Relaxed crystal structures

SnTeO5 (P21/c), relaxed in r2SCAN+rVV10:
{"group": "P2_1/n", "cell": {"a": 12.74, "b": 4.802, "c": 5.442, "beta": 103.76}, "sites": [["Te", "4e", 0.1403, 0.2706, 0.2838], ["Sn", "4e", 0.1348, 0.7566, 0.7752], ["O", "4e", 0.0115, 0.0773, 0.2559], ["O", "4e", 0.1048, 0.4098, 0.9587], ["O", "4e", 0.0993, 0.5842, 0.4363], ["O", "4e", 0.2956, 0.4378, 0.3668], ["O", "4e", 0.2976, 0.5996, 0.8856]]}

Sn2TeO7 (P-1), relaxed in r2SCAN+rVV10:
{"group": "P-1", "cell": {"a": 9.092, "b": 4.809, "c": 5.513, "alpha": 90.74, "beta": 88.1, "gamma": 104.46}, "sites": [["Te", "2i", 0.1962, 0.3602, 0.1944], ["Sn", "2i", 0.1897, 0.8425, 0.6942], ["Sn", "1h", 0.5, 0.5, 0.5], ["Sn", "1d", 0.5, 0, 0], ["O", "2i", 0.0152, 0.0821, 0.2481], ["O", "2i", 0.1477, 0.4863, 0.8997], ["O", "2i", 0.1399, 0.6437, 0.3792], ["O", "2i", 0.4135, 0.616, 0.1877], ["O", "2i", 0.4175, 0.803, 0.6897], ["O", "2i", 0.2849, 0.2199, 0.4847], ["O", "2i", 0.2869, 0.0879, 0.0012]]}

SnAs2O7 (C2/c), relaxed in r2SCAN+rVV10:
{"group": "C2/c", "cell": {"a": 5.543, "b": 8.724, "c": 12.009, "beta": 93.9}, "sites": [["Sn", "4a", 0, 0, 0], ["As", "8f", 0.0274, 0.3642, 0.1225], ["O", "8f", 0.9959, 0.2292, 0.0255], ["O", "8f", 0.8051, 0.494, 0.106], ["O", "8f", 0.2948, 0.4539, 0.1322], ["O", "4e", 0, 0.2723, 0.25]]}

SnMoO5 (P-1), relaxed in r2SCAN:
{"group": "P-1", "cell": {"a": 6.804, "b": 4.843, "c": 5.466, "alpha": 90.37, "beta": 102.4, "gamma": 108.64}, "sites": [["Mo", "2i", 0.2611, 0.3949, 0.2822], ["Sn", "2i", 0.2992, 0.916, 0.78], ["O", "2i", 0.0135, 0.1064, 0.2521], ["O", "2i", 0.227, 0.5453, 0.9868], ["O", "2i", 0.201, 0.6617, 0.4548], ["O", "2i", 0.591, 0.7115, 0.3896], ["O", "2i", 0.5977, 0.8653, 0.8673]]}

Sn2TeO7 (C2221), relaxed in r2SCAN:
{"group": "C222_1", "cell": {"a": 20.874, "b": 4.819, "c": 4.644}, "sites": [["Te", "4a", 0.0618, 0, 0], ["Sn", "4a", 0.2143, 0, 0], ["Sn", "4a", 0.3701, 0, 0], ["O", "4b", 0, 0.1764, 0.25], ["O", "8c", 0.0661, 0.693, 0.2454], ["O", "8c", 0.1352, 0.1688, 0.2147], ["O", "8c", 0.2102, 0.6796, 0.2923]]}

Sn2TeO7 (C2221), relaxed in r2SCAN+rVV10:
{"group": "C222_1", "cell": {"a": 20.831, "b": 4.801, "c": 4.632}, "sites": [["Te", "4a", 0.0616, 0, 0], ["Sn", "4a", 0.2143, 0, 0], ["Sn", "4a", 0.3702, 0, 0], ["O", "4b", 0, 0.1784, 0.25], ["O", "8c", 0.0657, 0.6916, 0.245], ["O", "8c", 0.1352, 0.1679, 0.2158], ["O", "8c", 0.2101, 0.6785, 0.291]]}

SnTeO5 (C2221), relaxed in r2SCAN:
{"group": "C222_1", "cell": {"a": 14.382, "b": 4.845, "c": 4.624}, "sites": [["Te", "4a", 0.0905, 0, 0], ["Sn", "4a", 0.3149, 0, 0], ["O", "4b", 0, 0.1737, 0.25], ["O", "8c", 0.0951, 0.6908, 0.2419], ["O", "8c", 0.1962, 0.1643, 0.217]]}

Sn2TeO7 (P21212), relaxed in r2SCAN+rVV10:
{"group": "P2_12_12", "cell": {"a": 4.806, "b": 4.635, "c": 20.794}, "sites": [["Te", "2a", 0, 0, 0.8899], ["Te", "2b", 0, 0.5, 0.7661], ["Sn", "2a", 0, 0, 0.0449], ["Sn", "2b", 0, 0.5, 0.3029], ["Sn", "2b", 0, 0.5, 0.6137], ["Sn", "2b", 0, 0.5, 0.4599], ["O", "4c", 0.164, 0.217, 0.963], ["O", "4c", 0.689, 0.2415, 0.8927], ["O", "4c", 0.1774, 0.2509, 0.828], ["O", "4c", 0.6925, 0.2542, 0.7615], ["O", "4c", 0.1687, 0.2847, 0.6924], ["O", "4c", 0.6805, 0.2066, 0.6167], ["O", "4c", 0.1835, 0.2944, 0.5377]]}

Sn2TeO7 (I-42d), relaxed in r2SCAN+rVV10:
{"group": "I-42d", "cell": {"a": 4.716, "c": 41.642}, "sites": [["Te", "8c", 0, 0, 0.3445], ["Sn", "8c", 0, 0, 0.1898], ["Sn", "8c", 0, 0, 0.268], ["O", "8d", 0.6822, 0.25, 0.125], ["O", "16e", 0.1918, 0.2475, 0.0923], ["O", "16e", 0.6734, 0.2088, 0.0576], ["O", "16e", 0.1888, 0.3023, 0.02]]}
